Relaxed crystal structures

KV(SO4)2 (C2/m), relaxed in r2SCAN+U:
{"group": "C2/m", "cell": {"a": 8.211, "b": 5.167, "c": 7.843, "beta": 94.27}, "sites": [["K", "2a", 0, 0, 0], ["V", "2c", 0, 0, 0.5], ["S", "4i", 0.3713, 0, 0.7011], ["O", "4i", 0.2422, 0, 0.561], ["O", "4i", 0.3131, 0, 0.8706], ["O", "8j", 0.0224, 0.2672, 0.3185]]}

VO2 (P21/c), relaxed in r2SCANh:
{"group": "P2_1/c", "cell": {"a": 5.35, "b": 4.451, "c": 5.337, "beta": 112.5}, "sites": [["V", "4e", 0.2464, 0.0139, 0.2289], ["O", "4e", 0.1029, 0.7036, 0.4039], ["O", "4e", 0.4023, 0.2021, 0.608]]}

V7O12 (P-1), relaxed in r2SCAN+U:
{"group": "P-1", "cell": {"a": 5.62, "b": 6.708, "c": 5.477, "alpha": 103.88, "beta": 72.86, "gamma": 90.5}, "sites": [["V", "1a", 0, 0, 0], ["V", "2i", 0.1759, 0.3204, 0.3698], ["V", "2i", 0.2494, 0.5118, 0.9591], ["V", "2i", 0.4041, 0.8528, 0.3485], ["O", "2i", 0.1925, 0.0367, 0.265], ["O", "2i", 0.3549, 0.3482, 0.6144], ["O", "2i", 0.5178, 0.6836, 0.9614], ["O", "2i", 0.6899, 0.0271, 0.2905], ["O", "2i", 0.846, 0.3754, 0.6389], ["O", "2i", -0.003, 0.6874, 0.9204]]}

V3O5 (C2/c), relaxed in r2SCAN+U:
{"group": "C2/c", "cell": {"a": 14.387, "b": 4.904, "c": 5.383, "beta": 122.52}, "sites": [["V", "4d", 0.75, 0.25, 0], ["V", "8f", 0.9318, 0.2554, 0.9427], ["O", "4e", 0, 0.5628, 0.25], ["O", "8f", 0.9079, 0.0952, 0.2448], ["O", "8f", 0.8018, 0.5834, 0.2522]]}

V3O4 (Imma), relaxed in r2SCAN+U:
{"group": "Imma", "cell": {"a": 6.056, "b": 5.915, "c": 8.464}, "sites": [["V", "4e", 0, 0.25, 0.1238], ["V", "4b", 0, 0, 0.5], ["V", "4d", 0.25, 0.25, 0.75], ["O", "8h", 0, 0.9865, 0.2525], ["O", "8i", 0.2597, 0.25, 0.9926]]}
